Relaxed structures from a DFT study of atomic H adsorbed on Ir(111) precovered with 7.8 O per nm²

They can include metastable forms and reference structures, such as a clean host or a free molecule. Learned potentials proposed many of the starting structures, and made any amorphous part.

A slab (HIr96O8), relaxed in rev-vdW-DF2 with the first 64 atoms held:
105
Lattice="10.9144 0 0 -5.4572 9.4522 0 0 0 25" pbc="T T F"
Ir 1.364 0.788 6
Ir 4.093 0.788 6
Ir 6.822 0.788 6
Ir 9.55 0.788 6
Ir 0 3.151 6
Ir 2.729 3.151 6
Ir 5.457 3.151 6
Ir 8.186 3.151 6
Ir -1.364 5.514 6
Ir 1.364 5.514 6
Ir 4.093 5.514 6
Ir 6.822 5.514 6
Ir -2.729 7.877 6
Ir 0 7.877 6
Ir 2.729 7.877 6
Ir 5.457 7.877 6
Ir 0 0 8.228
Ir 2.729 0 8.228
Ir 5.457 0 8.228
Ir 8.186 0 8.228
Ir -1.364 2.363 8.228
Ir 1.364 2.363 8.228
Ir 4.093 2.363 8.228
Ir 6.822 2.363 8.228
Ir -2.729 4.726 8.228
Ir 0 4.726 8.228
Ir 2.729 4.726 8.228
Ir 5.457 4.726 8.228
Ir -4.093 7.089 8.228
Ir -1.364 7.089 8.228
Ir 1.364 7.089 8.228
Ir 4.093 7.089 8.228
Ir 0 1.575 10.456
Ir 2.729 1.575 10.456
Ir 5.457 1.575 10.456
Ir 8.186 1.575 10.456
Ir -1.364 3.938 10.456
Ir 1.364 3.938 10.456
Ir 4.093 3.938 10.456
Ir 6.822 3.938 10.456
Ir -2.729 6.301 10.456
Ir 0 6.301 10.456
Ir 2.729 6.301 10.456
Ir 5.457 6.301 10.456
Ir -4.093 8.665 10.456
Ir -1.364 8.665 10.456
Ir 1.364 8.665 10.456
Ir 4.093 8.665 10.456
Ir 1.364 0.788 12.684
Ir 4.093 0.788 12.684
Ir 6.822 0.788 12.684
Ir 9.55 0.788 12.684
Ir 0 3.151 12.684
Ir 2.729 3.151 12.684
Ir 5.457 3.151 12.684
Ir 8.186 3.151 12.684
Ir -1.364 5.514 12.684
Ir 1.364 5.514 12.684
Ir 4.093 5.514 12.684
Ir 6.822 5.514 12.684
Ir -2.729 7.877 12.684
Ir 0 7.877 12.684
Ir 2.729 7.877 12.684
Ir 5.457 7.877 12.684
Ir 0.004 0 14.94
Ir 2.736 0.018 14.905
Ir 4.096 2.34 14.925
Ir 9.547 2.341 14.921
Ir 1.362 2.363 14.867
Ir 6.824 2.379 14.898
Ir -2.718 4.726 14.914
Ir 0.018 4.724 14.904
Ir 2.722 4.726 14.921
Ir 5.439 4.713 14.898
Ir -4.088 7.111 14.896
Ir -1.367 7.075 14.903
Ir 1.362 7.102 14.906
Ir 4.111 7.077 14.895
Ir 0.006 9.442 14.917
Ir 2.736 9.45 14.867
Ir 8.193 1.561 17.12
Ir -1.369 3.928 17.091
Ir 0.01 6.292 17.125
Ir 2.747 6.302 17.099
Ir 5.467 6.293 17.107
Ir 4.115 8.624 17.125
Ir -1.332 8.652 17.119
Ir -0.089 1.525 17.215
Ir 5.437 1.465 17.174
Ir 2.75 1.563 17.198
Ir 1.367 3.988 17.201
Ir 4.032 4.006 17.151
Ir 6.911 3.955 17.158
Ir -2.673 6.253 17.175
Ir -4.136 8.639 17.178
Ir 1.342 8.62 17.2
O 5.466 3.14 18.321
O -0.068 3.186 18.443
O 2.775 7.824 18.45
O -2.661 7.872 18.416
O 1.335 0.765 18.459
O 6.886 0.786 18.468
O 2.732 3.193 18.485
O 6.803 5.537 18.461
H 0.023 6.286 18.727

A slab (HIr96O8), relaxed in rev-vdW-DF2 with the first 64 atoms held:
105
Lattice="10.9144 0 0 -5.4572 9.4522 0 0 0 25" pbc="T T F"
Ir 1.364 0.788 6
Ir 4.093 0.788 6
Ir 6.822 0.788 6
Ir 9.55 0.788 6
Ir 0 3.151 6
Ir 2.729 3.151 6
Ir 5.457 3.151 6
Ir 8.186 3.151 6
Ir -1.364 5.514 6
Ir 1.364 5.514 6
Ir 4.093 5.514 6
Ir 6.822 5.514 6
Ir -2.729 7.877 6
Ir 0 7.877 6
Ir 2.729 7.877 6
Ir 5.457 7.877 6
Ir 0 0 8.228
Ir 2.729 0 8.228
Ir 5.457 0 8.228
Ir 8.186 0 8.228
Ir -1.364 2.363 8.228
Ir 1.364 2.363 8.228
Ir 4.093 2.363 8.228
Ir 6.822 2.363 8.228
Ir -2.729 4.726 8.228
Ir 0 4.726 8.228
Ir 2.729 4.726 8.228
Ir 5.457 4.726 8.228
Ir -4.093 7.089 8.228
Ir -1.364 7.089 8.228
Ir 1.364 7.089 8.228
Ir 4.093 7.089 8.228
Ir 0 1.575 10.456
Ir 2.729 1.575 10.456
Ir 5.457 1.575 10.456
Ir 8.186 1.575 10.456
Ir -1.364 3.938 10.456
Ir 1.364 3.938 10.456
Ir 4.093 3.938 10.456
Ir 6.822 3.938 10.456
Ir -2.729 6.301 10.456
Ir 0 6.301 10.456
Ir 2.729 6.301 10.456
Ir 5.457 6.301 10.456
Ir -4.093 8.665 10.456
Ir -1.364 8.665 10.456
Ir 1.364 8.665 10.456
Ir 4.093 8.665 10.456
Ir 1.364 0.788 12.684
Ir 4.093 0.788 12.684
Ir 6.822 0.788 12.684
Ir 9.55 0.788 12.684
Ir 0 3.151 12.684
Ir 2.729 3.151 12.684
Ir 5.457 3.151 12.684
Ir 8.186 3.151 12.684
Ir -1.364 5.514 12.684
Ir 1.364 5.514 12.684
Ir 4.093 5.514 12.684
Ir 6.822 5.514 12.684
Ir -2.729 7.877 12.684
Ir 0 7.877 12.684
Ir 2.729 7.877 12.684
Ir 5.457 7.877 12.684
Ir 0.016 0.001 14.93
Ir 5.447 0.005 14.928
Ir -1.358 2.351 14.915
Ir 1.371 2.363 14.867
Ir 4.098 2.361 14.941
Ir 6.826 2.364 14.864
Ir -2.725 4.723 14.938
Ir 0.002 4.747 14.903
Ir 2.726 4.707 14.919
Ir 5.459 4.729 14.866
Ir -1.366 7.09 14.864
Ir 1.37 7.086 14.926
Ir 4.092 7.091 14.87
Ir 6.814 7.084 14.928
Ir -2.715 9.447 14.905
Ir 2.721 9.438 14.904
Ir 2.753 1.582 17.142
Ir 8.204 1.56 17.106
Ir 1.368 3.935 17.126
Ir 6.82 3.934 17.121
Ir 2.731 6.283 17.099
Ir 5.431 6.301 17.122
Ir 4.088 8.648 17.123
Ir -0.038 1.544 17.17
Ir 5.412 1.563 17.194
Ir -1.434 3.845 17.169
Ir 4.018 3.912 17.213
Ir -2.83 6.255 17.187
Ir 0.051 6.293 17.183
Ir -4.149 8.609 17.174
Ir 1.424 8.613 17.167
Ir -1.359 8.681 17.198
O 1.391 0.795 18.413
O 6.889 0.796 18.418
O 0.029 3.155 18.439
O 5.496 3.192 18.448
O -1.381 5.466 18.381
O 4.077 5.566 18.454
O -2.772 7.847 18.452
O 0.056 7.866 18.473
H 4.092 8.612 18.724

A slab (HIr96O8), relaxed in rev-vdW-DF2 with the first 64 atoms held:
105
Lattice="10.9144 0 0 -5.4572 9.4522 0 0 0 25" pbc="T T F"
Ir 1.364 0.788 6
Ir 4.093 0.788 6
Ir 6.822 0.788 6
Ir 9.55 0.788 6
Ir 0 3.151 6
Ir 2.729 3.151 6
Ir 5.457 3.151 6
Ir 8.186 3.151 6
Ir -1.364 5.514 6
Ir 1.364 5.514 6
Ir 4.093 5.514 6
Ir 6.822 5.514 6
Ir -2.729 7.877 6
Ir 0 7.877 6
Ir 2.729 7.877 6
Ir 5.457 7.877 6
Ir 0 0 8.228
Ir 2.729 0 8.228
Ir 5.457 0 8.228
Ir 8.186 0 8.228
Ir -1.364 2.363 8.228
Ir 1.364 2.363 8.228
Ir 4.093 2.363 8.228
Ir 6.822 2.363 8.228
Ir -2.729 4.726 8.228
Ir 0 4.726 8.228
Ir 2.729 4.726 8.228
Ir 5.457 4.726 8.228
Ir -4.093 7.089 8.228
Ir -1.364 7.089 8.228
Ir 1.364 7.089 8.228
Ir 4.093 7.089 8.228
Ir 0 1.575 10.456
Ir 2.729 1.575 10.456
Ir 5.457 1.575 10.456
Ir 8.186 1.575 10.456
Ir -1.364 3.938 10.456
Ir 1.364 3.938 10.456
Ir 4.093 3.938 10.456
Ir 6.822 3.938 10.456
Ir -2.729 6.301 10.456
Ir 0 6.301 10.456
Ir 2.729 6.301 10.456
Ir 5.457 6.301 10.456
Ir -4.093 8.665 10.456
Ir -1.364 8.665 10.456
Ir 1.364 8.665 10.456
Ir 4.093 8.665 10.456
Ir 1.364 0.788 12.684
Ir 4.093 0.788 12.684
Ir 6.822 0.788 12.684
Ir 9.55 0.788 12.684
Ir 0 3.151 12.684
Ir 2.729 3.151 12.684
Ir 5.457 3.151 12.684
Ir 8.186 3.151 12.684
Ir -1.364 5.514 12.684
Ir 1.364 5.514 12.684
Ir 4.093 5.514 12.684
Ir 6.822 5.514 12.684
Ir -2.729 7.877 12.684
Ir 0 7.877 12.684
Ir 2.729 7.877 12.684
Ir 5.457 7.877 12.684
Ir 2.727 0.005 14.916
Ir 8.2 0.007 14.922
Ir 1.362 2.344 14.915
Ir 6.819 2.337 14.914
Ir -1.367 2.38 14.9
Ir 4.103 2.379 14.894
Ir -2.731 4.745 14.899
Ir 0.002 4.712 14.916
Ir 2.723 4.731 14.863
Ir 5.453 4.724 14.925
Ir -1.355 7.103 14.898
Ir 1.368 7.069 14.911
Ir 4.086 7.108 14.903
Ir 6.821 7.068 14.918
Ir -5.442 9.44 14.896
Ir -0.002 9.439 14.907
Ir 0.017 1.583 17.126
Ir 5.477 1.566 17.11
Ir 1.35 3.915 17.111
Ir 6.79 3.921 17.109
Ir 0.084 6.284 17.12
Ir 2.69 6.301 17.133
Ir 1.373 8.615 17.126
Ir 8.139 1.535 17.179
Ir 2.679 1.556 17.181
Ir -1.309 3.921 17.173
Ir 4.119 3.924 17.193
Ir 5.488 6.229 17.179
Ir -2.732 6.261 17.178
Ir -1.298 8.647 17.156
Ir -4.064 8.704 17.157
Ir 4.058 8.666 17.165
O 4.167 0.814 18.441
O 9.588 0.822 18.449
O 2.681 3.169 18.448
O 8.125 3.159 18.428
O -1.256 5.53 18.444
O -2.694 7.869 18.439
O 5.462 7.853 18.397
O 4.025 5.539 18.451
H 1.381 8.612 18.729

A slab (HIr96O8), relaxed in rev-vdW-DF2 with the first 64 atoms held:
105
Lattice="10.9144 0 0 -5.4572 9.4522 0 0 0 25" pbc="T T F"
Ir 1.364 0.788 6
Ir 4.093 0.788 6
Ir 6.822 0.788 6
Ir 9.55 0.788 6
Ir 0 3.151 6
Ir 2.729 3.151 6
Ir 5.457 3.151 6
Ir 8.186 3.151 6
Ir -1.364 5.514 6
Ir 1.364 5.514 6
Ir 4.093 5.514 6
Ir 6.822 5.514 6
Ir -2.729 7.877 6
Ir 0 7.877 6
Ir 2.729 7.877 6
Ir 5.457 7.877 6
Ir 0 0 8.228
Ir 2.729 0 8.228
Ir 5.457 0 8.228
Ir 8.186 0 8.228
Ir -1.364 2.363 8.228
Ir 1.364 2.363 8.228
Ir 4.093 2.363 8.228
Ir 6.822 2.363 8.228
Ir -2.729 4.726 8.228
Ir 0 4.726 8.228
Ir 2.729 4.726 8.228
Ir 5.457 4.726 8.228
Ir -4.093 7.089 8.228
Ir -1.364 7.089 8.228
Ir 1.364 7.089 8.228
Ir 4.093 7.089 8.228
Ir 0 1.575 10.456
Ir 2.729 1.575 10.456
Ir 5.457 1.575 10.456
Ir 8.186 1.575 10.456
Ir -1.364 3.938 10.456
Ir 1.364 3.938 10.456
Ir 4.093 3.938 10.456
Ir 6.822 3.938 10.456
Ir -2.729 6.301 10.456
Ir 0 6.301 10.456
Ir 2.729 6.301 10.456
Ir 5.457 6.301 10.456
Ir -4.093 8.665 10.456
Ir -1.364 8.665 10.456
Ir 1.364 8.665 10.456
Ir 4.093 8.665 10.456
Ir 1.364 0.788 12.684
Ir 4.093 0.788 12.684
Ir 6.822 0.788 12.684
Ir 9.55 0.788 12.684
Ir 0 3.151 12.684
Ir 2.729 3.151 12.684
Ir 5.457 3.151 12.684
Ir 8.186 3.151 12.684
Ir -1.364 5.514 12.684
Ir 1.364 5.514 12.684
Ir 4.093 5.514 12.684
Ir 6.822 5.514 12.684
Ir -2.729 7.877 12.684
Ir 0 7.877 12.684
Ir 2.729 7.877 12.684
Ir 5.457 7.877 12.684
Ir 0.019 0.005 14.938
Ir 2.742 0.012 14.927
Ir 9.551 2.349 14.912
Ir 1.367 2.361 14.866
Ir 4.096 2.358 14.934
Ir 6.822 2.359 14.861
Ir -2.706 4.734 14.93
Ir 0.019 4.739 14.924
Ir 2.711 4.723 14.908
Ir 5.442 4.714 14.896
Ir -1.359 7.092 14.864
Ir 1.372 7.088 14.935
Ir 4.089 7.095 14.868
Ir 6.817 7.084 14.911
Ir -0.014 9.442 14.91
Ir 2.72 9.435 14.901
Ir 5.487 1.598 17.135
Ir 8.18 1.577 17.094
Ir 6.826 3.933 17.056
Ir 2.755 6.313 17.13
Ir 5.456 6.293 17.092
Ir -4.137 8.57 17.15
Ir 4.099 8.659 17.12
Ir -0.056 1.561 17.166
Ir 2.824 1.569 17.2
Ir -1.42 3.85 17.152
Ir 4.175 3.925 17.196
Ir 1.378 3.965 17.203
Ir -2.788 6.272 17.172
Ir 0.091 6.296 17.198
Ir -1.35 8.687 17.201
Ir 1.434 8.655 17.193
O 1.358 0.743 18.363
O -1.37 5.47 18.37
O 4.13 5.574 18.449
O 6.86 0.854 18.45
O -0.044 3.123 18.464
O 2.785 3.16 18.468
O -2.77 7.841 18.465
O 0.055 7.886 18.469
H 4.1 8.647 18.721
